Relaxed structures: CoGa on InAs(001)

The contact is strained to fit the semiconductor's face, in one or more orientations, and the learned potential PET-MAD chose the terminations. DFT then relaxed each cell, with the semiconductor's middle held.

A periodic cell with two interfaces (As18Co22Ga26In18), relaxed in r2SCAN:
84
Lattice="4.319 4.319 0 -4.319 4.319 0 -2.988 1.0471 42.885" pbc="T T T"
In -2.16 2.159 0.763
In -2.159 6.478 0.763
As -2.16 4.319 2.291
As 2.159 4.319 2.291
In -4.319 4.319 3.817
In 0 4.319 3.817
As 0 2.16 5.344
As 0 6.478 5.344
In -2.159 2.191 6.865
In -2.16 6.447 6.869
As 2.113 4.321 8.331
As -2.121 4.315 8.434
In -4.38 4.327 9.816
In 0.063 4.33 9.997
As 0.017 2.076 11.426
As 0.001 6.575 11.435
In -2.127 2.493 12.983
In -2.134 6.022 12.963
As 1.357 4.333 13.904
Co -1.299 4.246 14.695
Ga -3.104 3.414 15.926
Ga -2.249 5.999 15.943
Ga -0.525 2.502 15.997
Ga -1.462 8.593 15.968
Ga 0.372 5.163 16.065
Co -1.382 4.255 17.54
Co -4.01 5.138 17.461
Co -0.508 6.898 17.454
Co -2.266 1.67 17.584
Co 1.218 3.357 17.575
Ga -3.129 3.417 19.025
Ga 0.331 5.126 19.039
Ga -2.247 5.983 19.027
Ga -1.383 8.575 19.046
Ga -0.521 2.528 19.05
Co -1.395 4.265 20.549
Co -2.259 1.676 20.57
Co 1.206 3.395 20.561
Co -3.983 5.128 20.57
Co -0.518 6.853 20.561
Ga -0.523 2.544 22.086
Ga -3.119 3.405 22.09
Ga 0.333 5.12 22.084
Ga -2.253 5.992 22.088
Ga -1.388 8.573 22.085
Co -2.249 1.671 23.612
Co -1.393 4.263 23.62
Co -3.991 5.132 23.613
Co -0.524 6.847 23.619
Co -3.116 7.724 23.612
Ga -3.124 3.404 25.121
Ga 0.337 5.118 25.148
Ga -2.259 5.995 25.147
Ga -1.391 8.578 25.147
Ga -0.513 2.543 25.152
Co -0.505 6.851 26.649
Co -2.231 1.701 26.657
Co -1.431 4.269 26.655
Co -3.991 5.106 26.665
Co -3.111 7.715 26.672
Ga 0.277 5.122 28.119
Ga -0.515 2.506 28.232
Ga -3.114 3.397 28.178
Ga -1.367 8.604 28.203
Ga -2.241 5.993 28.252
Co -3.112 7.789 29.53
As -3.098 3.515 30.59
Ga 1.001 5.432 30.652
In -0.534 2.905 31.336
In -1.373 7.423 31.376
As -0.789 5.216 32.895
As -5.176 5.211 33.03
In -2.971 5.322 34.481
In 1.304 5.429 34.514
As -2.985 7.524 35.981
As -2.985 3.222 36.052
In -0.829 3.207 37.541
In -0.829 7.526 37.541
As -5.148 5.366 39.068
As -0.829 5.366 39.068
In -2.988 5.366 40.595
In 1.331 5.366 40.595
As -2.988 3.207 42.122
As -2.988 7.525 42.122

A periodic cell with two interfaces (As37Co36Ga46In32), relaxed in r2SCAN:
151
Lattice="8.6379 0 0 0 8.6379 0 -2.1077 -0.3756 40.2099" pbc="T T T"
In 2.159 2.159 0.764
In 6.478 2.159 0.764
In 2.159 6.478 0.764
In 6.478 6.478 0.764
As 2.159 0 2.291
As 6.478 0 2.291
As 2.159 4.319 2.291
As 6.478 4.319 2.291
In 0 0 3.817
In 4.319 0 3.817
In 0 4.319 3.817
In 4.319 4.319 3.817
As 0 2.159 5.344
As 4.319 2.159 5.344
As 0 6.478 5.344
As 4.319 6.478 5.344
In 6.478 6.481 6.835
In 2.16 2.162 6.878
In 6.478 2.162 6.882
In 2.167 6.479 6.907
As 2.204 0.023 8.431
As 6.446 -0.031 8.377
As 2.204 4.299 8.435
As 6.447 4.355 8.377
In -0.024 -0.084 9.864
In -0.025 4.407 9.868
In 4.357 0.017 10.038
In 4.359 4.309 10.04
As -0.296 2.158 11.441
As 0.285 6.482 11.484
As 4.027 6.484 11.525
Ga 4.886 2.164 11.561
As 2.118 2.158 11.782
Ga 2.21 6.485 13.471
Ga 5.135 6.488 13.658
Ga 7.899 6.489 13.654
Ga 2.204 0.745 13.792
Ga -0.669 0.793 13.838
Ga 5.096 0.795 13.771
Ga -0.671 3.537 13.839
Ga 5.097 3.535 13.771
Ga 2.204 3.582 13.787
Co 3.641 5.046 15.068
Co 6.524 5.043 15.077
Co 0.781 5.067 15.052
Co 0.78 7.902 15.067
Co 3.642 7.924 15.082
Co 6.524 7.928 15.079
Co 0.775 2.167 15.317
Co 3.635 2.167 15.301
Co 6.545 2.163 15.279
Ga -0.668 6.484 16.505
Ga 2.219 6.482 16.495
Ga 5.082 6.483 16.506
Ga -0.67 0.688 16.591
Ga 2.212 0.689 16.582
Ga 5.092 0.7 16.569
Ga -0.671 3.643 16.59
Ga 2.212 3.645 16.578
Ga 5.093 3.632 16.568
Co 0.782 2.167 18.02
Co 3.649 2.166 18.024
Co 6.526 2.163 18.016
Co 3.662 5.05 17.967
Co 0.766 5.059 17.964
Co 6.529 5.077 17.972
Co 0.767 7.911 17.974
Co 3.661 7.92 17.977
Co 6.529 7.895 17.965
Ga -0.661 0.717 19.395
Ga 2.215 0.719 19.401
Ga 5.086 0.717 19.395
Ga -0.661 3.614 19.395
Ga 2.215 3.613 19.405
Ga 5.086 3.614 19.395
Ga -0.66 6.483 19.389
Ga 2.218 6.482 19.39
Ga 5.08 6.483 19.39
Co 0.786 2.156 20.812
Co 3.639 2.156 20.817
Co 6.532 2.169 20.777
Co 6.532 5.04 20.77
Co 0.791 5.056 20.829
Co 3.635 5.054 20.834
Co 0.802 7.919 20.813
Co 3.625 7.921 20.819
Co 6.531 7.92 20.767
Ga -0.637 0.723 22.208
Ga 5.064 0.724 22.21
Ga -0.629 3.606 22.211
Ga 5.056 3.605 22.213
Ga -0.628 6.481 22.208
Ga 5.053 6.481 22.209
Ga 2.213 0.731 22.287
Ga 2.213 3.598 22.301
Ga 2.213 6.478 22.307
Co 6.533 2.173 23.497
Co 6.532 5.031 23.481
Co 6.531 7.917 23.489
Co 0.749 2.176 23.696
Co 3.677 2.176 23.699
Co 0.759 7.93 23.718
Co 3.668 7.93 23.718
Co 0.78 5.016 23.752
Co 3.646 5.017 23.753
Ga -0.754 0.724 25.005
Ga 5.18 0.726 25.006
Ga -0.721 3.598 25.045
Ga 5.147 3.597 25.046
Ga -0.742 6.484 24.961
Ga 5.168 6.484 24.963
Ga 2.213 0.691 25.105
Ga 2.214 6.561 25.135
Ga 2.213 3.639 25.284
As 6.531 3.733 27.122
As 6.531 0.467 27.22
As 2.212 1.93 27.176
As 6.531 6.34 27.232
As 2.212 5.678 27.344
In -0.083 1.859 28.574
In 4.507 1.86 28.573
In 0.109 6.179 28.842
In 4.315 6.179 28.842
As 0.066 -0.252 30.27
As 4.357 -0.252 30.269
As 0.006 3.94 30.264
As 4.417 3.94 30.264
In 2.212 3.929 31.754
In 6.531 3.945 31.842
In 2.212 8.291 31.818
In 6.53 8.281 31.778
As 2.211 1.808 33.344
As 6.53 1.779 33.349
As 2.211 6.096 33.311
As 6.53 6.128 33.331
In 0.052 1.784 34.866
In 4.371 1.784 34.866
In 0.052 6.103 34.866
In 4.371 6.103 34.866
As 0.052 3.943 36.392
As 4.371 3.943 36.392
As 0.052 8.262 36.392
As 4.371 8.262 36.392
In 2.211 3.943 37.919
In 6.53 3.943 37.919
In 2.211 8.262 37.919
In 6.53 8.262 37.919
As 2.211 1.784 39.446
As 6.53 1.784 39.446
As 2.211 6.103 39.446
As 6.53 6.103 39.446
